Relaxed structures from a DFT study of these cases:
- bis(ethylcyclopentadienyl)ruthenium adsorbed on a full inhibitor layer of (dimethylamino)trimethylsilane (bound by SiMe3(NMe2) + H* → SiC3H9* + C2H7N; 3.4 per nm²) on Si(100)-(2×1), with one OH and one H on each dimer, and every OH on the same side of the row
- the reaction O-[C3H9Si]* + Ru(EtCp)2 → O-Ru(EtCp)* + [C3H9Si]EtCp (Ru(EtCp)2 = bis(ethylcyclopentadienyl)ruthenium) at a full inhibitor layer of (dimethylamino)trimethylsilane (bound by SiMe3(NMe2) + H* → SiC3H9* + C2H7N; 3.4 per nm²) on Si(100)-(2×1), with one OH and one H on each dimer, and every OH on the same side of the row
- the reaction Si-H* + Ru(EtCp)2 → Si-Ru(EtCp)* + EtCpH (Ru(EtCp)2 = bis(ethylcyclopentadienyl)ruthenium) at a full inhibitor layer of (dimethylamino)trimethylsilane (bound by SiMe3(NMe2) + H* → SiC3H9* + C2H7N; 3.4 per nm²) on Si(100)-(2×1), with one OH and one H on each dimer, and every OH on the same side of the row
- bis(ethylcyclopentadienyl)ruthenium adsorbed on a full inhibitor layer of (dimethylamino)trimethylsilane (bound by SiMe3(NMe2) + H* → SiC3H9* + C2H7N; 3.4 per nm²), less one molecule per cell, on Si(100)-(2×1), with one OH and one H on each dimer, and every OH on the same side of the row
- the reaction Si-H* + Ru(EtCp)2 → Si-Ru(EtCp)* + EtCpH (Ru(EtCp)2 = bis(ethylcyclopentadienyl)ruthenium) at a full inhibitor layer of (dimethylamino)trimethylsilane (bound by SiMe3(NMe2) + H* → SiC3H9* + C2H7N; 3.4 per nm²), less one molecule per cell, on Si(100)-(2×1), with one OH and one H on each dimer, and every OH on the same side of the row
- the reaction O-H* + Ru(EtCp)2 → O-Ru(EtCp)* + EtCpH (Ru(EtCp)2 = bis(ethylcyclopentadienyl)ruthenium) at a full inhibitor layer of (dimethylamino)trimethylsilane (bound by SiMe3(NMe2) + H* → SiC3H9* + C2H7N; 3.4 per nm²), less one molecule per cell, on Si(100)-(2×1), with one OH and one H on each dimer, and every OH on the same side of the row
- the reaction O-[C3H9Si]* + Ru(EtCp)2 → O-Ru(EtCp)* + [C3H9Si]EtCp (Ru(EtCp)2 = bis(ethylcyclopentadienyl)ruthenium) at a full inhibitor layer of (dimethylamino)trimethylsilane (bound by SiMe3(NMe2) + H* → SiC3H9* + C2H7N; 3.4 per nm²), less one molecule per cell, on Si(100)-(2×1), with one OH and one H on each dimer, and every OH on the same side of the row

They can include metastable forms and reference structures, such as a clean host or a free molecule. Learned potentials proposed many of the starting structures, and made any amorphous part.

A slab (C16H56O4RuSi59), relaxed in r2SCAN+rVV10 with the first 32 atoms held:
136
Lattice="10.8715 0 0 0 10.8715 0 0 0 32.5" pbc="T T F"
H 0.806 0.806 6.005
H 6.239 0.804 6
H 1.912 1.912 6.005
H 7.35 1.914 6
H 3.524 3.524 6.005
H 8.957 3.522 6
H 4.63 4.63 6.005
H 10.068 4.632 6
H 0.804 6.239 6
H 6.242 6.242 6.005
H 7.348 7.348 6.005
H 1.914 7.35 6
H 3.522 8.957 6
H 8.959 8.959 6.005
H 4.632 10.068 6
H 10.066 10.066 6.005
Si 0 0 6.928
Si 5.436 0 6.928
Si 2.718 2.718 6.928
Si 8.154 2.718 6.928
Si 0 5.436 6.928
Si 5.436 5.436 6.928
Si 2.718 8.154 6.928
Si 8.154 8.154 6.928
Si 4.077 1.359 8.287
Si 9.513 1.359 8.287
Si 1.359 4.077 8.287
Si 6.795 4.077 8.287
Si 4.077 6.795 8.287
Si 9.513 6.795 8.287
Si 1.359 9.513 8.287
Si 6.795 9.513 8.287
Si 8.129 0.025 9.638
Si 5.456 2.697 9.646
Si 10.852 2.738 9.635
Si 2.694 5.459 9.638
Si 0.019 8.134 9.646
Si 5.415 8.174 9.634
Si 8.177 5.413 9.654
Si 2.741 10.849 9.654
Si 1.352 1.368 10.927
Si 4.068 4.079 10.92
Si 6.786 6.803 10.926
Si 9.506 9.522 10.92
Si 6.798 1.356 11.078
Si 9.527 4.063 11.078
Si 1.36 6.791 11.075
Si 4.091 9.499 11.078
Si 10.862 0.008 12.245
Si 2.709 2.728 12.25
Si 5.423 5.44 12.239
Si 8.144 8.171 12.242
Si 8.177 2.694 12.475
Si 0.025 5.413 12.474
Si 2.736 8.132 12.47
Si 5.458 10.851 12.476
Si 4.012 1.407 13.687
Si 6.742 4.139 13.677
Si 9.448 6.848 13.672
Si 1.309 9.577 13.683
Si 9.583 1.273 13.776
Si 1.448 4.015 13.779
Si 4.132 6.702 13.761
Si 6.882 9.451 13.778
Si 2.207 0.507 14.9
Si 4.98 3.172 14.874
Si 7.641 5.952 14.874
Si 5.947 7.624 14.945
Si 10.416 8.607 14.872
Si 0.525 2.201 14.976
Si 3.291 4.868 15.024
Si 8.718 10.314 15.021
H 8.177 3.235 15.924
H 10.477 5.523 16.056
H 4.852 10.802 16.084
H 10.845 8.179 16.233
H 2.512 0.179 16.32
H 5.368 2.78 16.256
H 7.952 5.669 16.299
H 2.603 8.512 16.258
O 5.644 7.879 16.54
O 0.228 2.507 16.569
O 3.076 5.099 16.642
O 8.425 10.628 16.616
C 8.349 3.072 16.991
C 10.574 5.25 17.11
C 5.111 10.59 17.125
H 8.125 2.024 17.188
H 6.176 10.796 17.232
C 2.927 8.402 17.296
H 0.745 5.414 17.395
Si 10.103 3.49 17.452
H 7.629 3.696 17.526
Si 4.72 8.818 17.535
H 2.728 7.37 17.591
H 4.553 0.424 17.742
H 9.946 5.93 17.686
H 0.424 9.793 17.684
H 9.367 7.793 17.794
H 2.307 9.061 17.907
H 0.156 0.625 18.019
H 7.634 8.029 17.98
Si 8.918 10.167 18.133
H 5.636 2.583 18.327
C 10.742 10.488 18.317
Ru 3.52 4.47 18.393
C 8.61 8.344 18.352
H 3.118 1.71 18.858
C 4.929 3.045 18.999
H 8.131 1.355 19.309
C 3.603 2.575 19.287
C 10.369 3.208 19.279
C 5.165 8.372 19.289
H 6.887 0.105 19.355
C 7.963 0.281 19.402
H 5.144 7.282 19.37
H 8.692 8.051 19.403
H 0.191 10.322 19.351
H 10.557 2.17 19.554
H 0.342 3.815 19.608
H 6.149 8.718 19.604
C 5.133 4.25 19.749
H 6.017 4.871 19.721
H 9.487 3.545 19.832
H 4.422 8.772 19.985
C 3.02 3.481 20.225
H 8.301 10.855 20.4
C 3.952 4.52 20.511
H 2.022 3.415 20.63
H 4.361 6.484 21.21
H 2.689 5.982 21.384
C 3.725 5.638 21.472
C 4.006 5.205 22.914
H 5.04 4.874 23.026
H 3.358 4.377 23.207
H 3.836 6.032 23.605

A slab (C9H48O4Si59), relaxed in r2SCAN+rVV10 with the first 32 atoms held:
120
Lattice="10.8715 0 0 0 10.8715 0 0 0 27.5" pbc="T T F"
H 0.806 0.806 6.005
H 6.239 0.804 6
H 1.912 1.912 6.005
H 7.35 1.914 6
H 3.524 3.524 6.005
H 8.957 3.522 6
H 4.63 4.63 6.005
H 10.068 4.632 6
H 0.804 6.239 6
H 6.242 6.242 6.005
H 7.348 7.348 6.005
H 1.914 7.35 6
H 3.522 8.957 6
H 8.959 8.959 6.005
H 4.632 10.068 6
H 10.066 10.066 6.005
Si 0 0 6.928
Si 5.436 0 6.928
Si 2.718 2.718 6.928
Si 8.154 2.718 6.928
Si 0 5.436 6.928
Si 5.436 5.436 6.928
Si 2.718 8.154 6.928
Si 8.154 8.154 6.928
Si 4.077 1.359 8.287
Si 9.513 1.359 8.287
Si 1.359 4.077 8.287
Si 6.795 4.077 8.287
Si 4.077 6.795 8.287
Si 9.513 6.795 8.287
Si 1.359 9.513 8.287
Si 6.795 9.513 8.287
Si 8.128 0.025 9.642
Si 5.458 2.69 9.646
Si 10.852 2.738 9.639
Si 8.183 5.412 9.648
Si 2.695 5.457 9.639
Si 0.011 8.138 9.647
Si 5.417 8.175 9.636
Si 2.74 10.855 9.652
Si 1.354 1.369 10.932
Si 4.071 4.072 10.916
Si 6.802 6.804 10.916
Si 9.498 9.521 10.932
Si 6.797 1.353 11.088
Si 9.52 4.06 11.082
Si 1.353 6.791 11.067
Si 4.096 9.516 11.074
Si 10.861 0.009 12.247
Si 5.457 5.42 12.211
Si 2.715 2.728 12.257
Si 8.134 8.168 12.263
Si 2.731 8.145 12.438
Si 8.17 2.694 12.488
Si 0.013 5.418 12.472
Si 5.457 10.856 12.498
Si 4.015 1.42 13.715
Si 6.737 4.134 13.706
Si 4.155 6.712 13.669
Si 9.441 6.845 13.689
Si 1.312 9.574 13.677
Si 9.582 1.272 13.78
Si 1.431 4.015 13.77
Si 6.869 9.444 13.814
Si 2.203 0.501 14.9
Si 4.953 3.205 14.916
Si 3.275 4.928 14.93
Si 7.636 5.95 14.903
Si 10.424 8.605 14.873
Si 0.523 2.199 14.981
Si 5.91 7.604 14.96
Si 8.724 10.313 15.031
H 4.81 10.721 16.095
H 8.198 3.313 16.209
H 10.461 5.534 16.245
H 0.001 8.171 16.225
H 2.499 0.166 16.319
H 5.311 2.862 16.326
H 7.951 5.654 16.325
O 2.98 5.378 16.506
O 5.463 7.768 16.544
H 2.476 8.485 16.508
O 0.246 2.496 16.568
O 8.435 10.636 16.621
H 3.618 6.021 16.835
C 5.119 10.533 17.127
H 6.19 10.727 17.175
C 8.435 3.092 17.253
C 10.673 5.226 17.272
H 8.197 2.041 17.411
H 0.866 5.389 17.449
C 2.871 8.475 17.527
Si 10.231 3.453 17.587
H 9.277 7.731 17.604
Si 4.701 8.789 17.608
H 4.605 0.397 17.75
H 0.404 9.66 17.759
H 7.763 3.697 17.867
H 10.104 5.882 17.933
H 7.564 7.984 17.889
H 0.153 0.51 18.018
H 2.581 7.527 17.988
H 2.365 9.267 18.081
Si 8.896 10.094 18.126
C 8.561 8.264 18.229
C 10.718 10.388 18.347
H 6.862 0.106 19.3
C 10.717 3.046 19.339
H 8.683 7.897 19.253
C 5.232 8.362 19.344
C 7.943 0.154 19.433
H 0.14 10.265 19.393
H 8.227 1.206 19.475
H 0.925 3.162 19.465
H 5.163 7.282 19.505
H 10.449 2.036 19.646
H 6.244 8.674 19.595
H 10.23 3.746 20.025
H 4.55 8.84 20.053
H 8.174 10.586 20.408

A slab (C23H66O4RuSi59), relaxed in r2SCAN+rVV10 with the first 32 atoms held:
153
Lattice="10.8715 0 0 0 10.8715 0 0 0 32.5" pbc="T T F"
H 0.806 0.806 6.005
H 6.239 0.804 6
H 1.912 1.912 6.005
H 7.35 1.914 6
H 3.524 3.524 6.005
H 8.957 3.522 6
H 4.63 4.63 6.005
H 10.068 4.632 6
H 0.804 6.239 6
H 6.242 6.242 6.005
H 7.348 7.348 6.005
H 1.914 7.35 6
H 3.522 8.957 6
H 8.959 8.959 6.005
H 4.632 10.068 6
H 10.066 10.066 6.005
Si 0 0 6.928
Si 5.436 0 6.928
Si 2.718 2.718 6.928
Si 8.154 2.718 6.928
Si 0 5.436 6.928
Si 5.436 5.436 6.928
Si 2.718 8.154 6.928
Si 8.154 8.154 6.928
Si 4.077 1.359 8.287
Si 9.513 1.359 8.287
Si 1.359 4.077 8.287
Si 6.795 4.077 8.287
Si 4.077 6.795 8.287
Si 9.513 6.795 8.287
Si 1.359 9.513 8.287
Si 6.795 9.513 8.287
Si 8.114 0.041 9.631
Si 5.458 2.698 9.65
Si 10.85 2.736 9.65
Si 2.705 5.448 9.632
Si 0.022 8.132 9.634
Si 2.746 10.849 9.648
Si 8.169 5.412 9.65
Si 5.416 8.175 9.652
Si 1.382 1.373 10.931
Si 4.077 4.078 10.931
Si 6.774 6.775 10.942
Si 9.5 9.53 10.878
Si 1.373 6.784 11.047
Si 6.79 1.363 11.095
Si 9.486 4.05 11.085
Si 4.102 9.533 11.093
Si 10.862 0.004 12.195
Si 8.145 8.181 12.195
Si 2.765 2.707 12.278
Si 5.426 5.401 12.293
Si 0.021 5.404 12.418
Si 2.748 8.129 12.435
Si 5.442 0.035 12.532
Si 8.12 2.71 12.529
Si 9.466 6.856 13.592
Si 1.306 9.562 13.612
Si 9.597 1.261 13.731
Si 1.429 4.001 13.715
Si 6.889 9.447 13.741
Si 4.066 1.506 13.846
Si 6.633 4.083 13.839
Si 4.134 6.728 13.76
Si 2.213 0.456 14.845
Si 7.67 5.968 14.782
Si 10.434 8.589 14.819
Si 0.552 2.173 14.93
Si 3.276 4.849 14.907
Si 5.976 7.628 14.942
Si 8.747 10.288 14.951
Si 4.935 3.209 15.351
H 8.688 3.168 15.379
H 4.97 10.549 15.572
H 0.011 5.566 16.041
H 2.444 0.002 16.24
H 8.123 5.791 16.18
H 10.851 8.175 16.191
H 2.655 8.404 16.215
O 0.302 2.555 16.525
C 8.509 3.078 16.454
O 8.462 10.596 16.549
H 8.267 2.029 16.645
O 2.973 5.074 16.579
O 5.706 7.886 16.56
C 5.194 10.612 16.64
H 7.642 3.684 16.67
H 6.269 10.785 16.722
H 2.082 5.327 16.847
H 4.678 0.615 17.024
H 2.575 1.989 17
C 10.589 5.319 17.066
C 3.015 8.397 17.247
Si 10.091 3.531 17.296
H 6.768 5.424 17.301
H 9.744 5.963 17.309
Si 4.781 8.977 17.403
H 0.455 9.943 17.542
H 2.962 7.366 17.606
H 0.513 5.613 17.76
H 7.835 7.936 17.834
H 2.327 8.998 17.844
Ru 4.363 3.851 17.909
C 2.947 2.185 17.992
H 9.586 7.8 18.026
H 0.14 0.712 18.085
C 6.209 4.99 18.111
Si 8.952 10.164 18.067
C 10.76 10.538 18.262
H 7.028 2.899 18.402
H 1.766 4.017 18.375
C 8.701 8.339 18.364
H 2.513 0.161 18.601
H 4.813 6.633 18.611
C 6.343 3.676 18.69
C 2.433 3.26 18.763
C 5.202 5.662 18.847
H 6.871 0.309 18.918
C 3.119 1.01 18.939
H 4.144 0.638 19.009
C 10.02 3.277 19.147
C 7.914 0.305 19.239
C 5.225 8.922 19.234
H 8.254 1.339 19.271
H 0.232 10.263 19.262
H 8.578 8.13 19.43
H 6.198 8.463 19.413
H 10.226 2.26 19.478
H 9.017 3.555 19.487
H 10.722 3.935 19.659
H 5.26 9.927 19.656
C 5.458 3.573 19.802
H 4.482 8.365 19.81
C 4.739 4.814 19.878
C 2.305 2.816 20.152
C 2.666 1.527 20.275
H 7.954 10.783 20.258
H 5.622 1.54 20.435
H 3.978 5.051 20.606
H 2.11 9.693 20.667
C 5.543 2.537 20.873
H 1.968 3.446 20.969
H 7.688 2.726 21.206
H 0.81 10.604 21.442
C 2.745 0.717 21.526
H 4.639 2.559 21.477
C 1.866 10.337 21.515
H 3.785 0.401 21.681
C 6.758 2.796 21.77
H 6.707 3.793 22.212
H 2.481 1.345 22.383
H 2.007 9.756 22.428
H 6.798 2.066 22.581

A slab (C16H56O4RuSi59), relaxed in r2SCAN+rVV10 with the first 32 atoms held:
136
Lattice="10.8715 0 0 0 10.8715 0 0 0 32.5" pbc="T T F"
H 0.806 0.806 6.005
H 6.239 0.804 6
H 1.912 1.912 6.005
H 7.35 1.914 6
H 3.524 3.524 6.005
H 8.957 3.522 6
H 4.63 4.63 6.005
H 10.068 4.632 6
H 0.804 6.239 6
H 6.242 6.242 6.005
H 7.348 7.348 6.005
H 1.914 7.35 6
H 3.522 8.957 6
H 8.959 8.959 6.005
H 4.632 10.068 6
H 10.066 10.066 6.005
Si 0 0 6.928
Si 5.436 0 6.928
Si 2.718 2.718 6.928
Si 8.154 2.718 6.928
Si 0 5.436 6.928
Si 5.436 5.436 6.928
Si 2.718 8.154 6.928
Si 8.154 8.154 6.928
Si 4.077 1.359 8.287
Si 9.513 1.359 8.287
Si 1.359 4.077 8.287
Si 6.795 4.077 8.287
Si 4.077 6.795 8.287
Si 9.513 6.795 8.287
Si 1.359 9.513 8.287
Si 6.795 9.513 8.287
Si 8.132 0.021 9.64
Si 5.458 2.693 9.644
Si 10.865 2.733 9.634
Si 8.166 5.416 9.648
Si 2.689 5.465 9.639
Si 0.014 8.138 9.649
Si 5.419 8.166 9.638
Si 2.74 10.857 9.654
Si 1.371 1.38 10.95
Si 4.069 4.079 10.908
Si 6.78 6.79 10.946
Si 9.504 9.522 10.937
Si 9.524 4.064 11.043
Si 6.8 1.35 11.077
Si 1.353 6.8 11.077
Si 4.093 9.505 11.064
Si 0.002 0.015 12.254
Si 2.724 2.767 12.273
Si 5.403 5.414 12.258
Si 8.131 8.167 12.26
Si 8.209 2.682 12.445
Si 10.865 5.408 12.446
Si 2.753 8.139 12.456
Si 5.461 10.841 12.471
Si 4.047 1.428 13.685
Si 6.813 4.139 13.654
Si 4.095 6.669 13.748
Si 9.443 6.841 13.682
Si 1.343 9.596 13.684
Si 9.594 1.277 13.788
Si 1.417 4.044 13.756
Si 6.853 9.43 13.802
Si 10.422 8.624 14.834
Si 2.224 0.552 14.899
Si 5.161 3.105 14.904
Si 7.62 5.97 14.891
Si 0.524 2.241 14.986
Si 5.873 7.612 14.974
Si 8.716 10.304 14.996
Si 2.896 5.217 15.213
H 1.516 6.986 15.643
H 8.23 3.218 15.908
H 4.913 10.726 16.013
O 1.988 6.296 16.12
H 10.83 8.217 16.213
H 2.556 0.231 16.312
H 7.913 5.619 16.304
H 10.228 5.601 16.433
O 0.258 2.569 16.585
O 5.497 7.851 16.564
O 8.48 10.575 16.604
Ru 3.936 3.685 16.657
H 2.5 8.866 16.704
H 8.15 1.854 17.012
C 8.346 2.924 16.954
C 5.262 10.621 17.045
H 6.333 10.812 17.038
C 10.296 5.21 17.449
Si 10.049 3.378 17.543
H 7.576 3.451 17.518
H 4.77 0.541 17.612
Si 4.814 8.916 17.633
C 2.961 8.786 17.689
H 6.173 5.027 17.844
H 0.388 5.532 17.843
H 9.447 7.738 17.769
H 0.464 9.648 17.822
H 0.208 0.514 17.927
H 3.792 6.265 17.879
H 7.703 7.945 17.883
H 9.506 5.68 18.04
C 5.234 4.562 18.101
C 3.962 5.238 18.146
Si 8.949 10.099 18.123
H 2.585 7.877 18.157
C 8.658 8.27 18.3
H 2.607 9.635 18.282
C 10.768 10.424 18.337
H 2.804 1.14 18.405
H 5.774 2.454 18.644
C 5.022 3.224 18.569
C 2.987 4.319 18.612
H 1.937 4.516 18.75
C 3.633 3.059 18.829
H 6.878 0.017 19.264
H 8.109 1.278 19.262
C 2.949 1.8 19.267
H 8.698 7.955 19.346
C 7.947 0.205 19.36
C 10.268 2.942 19.35
C 5.384 8.481 19.359
H 0.185 10.39 19.392
H 5.246 7.409 19.526
H 10.342 1.879 19.567
H 1.945 2.051 19.611
H 6.42 8.72 19.583
H 0.271 3.44 19.774
H 9.397 3.33 19.889
H 4.693 0.739 20.031
H 4.753 9.004 20.083
C 3.704 1.056 20.366
H 8.242 10.791 20.375
H 3.154 0.163 20.67
H 3.839 1.69 21.244
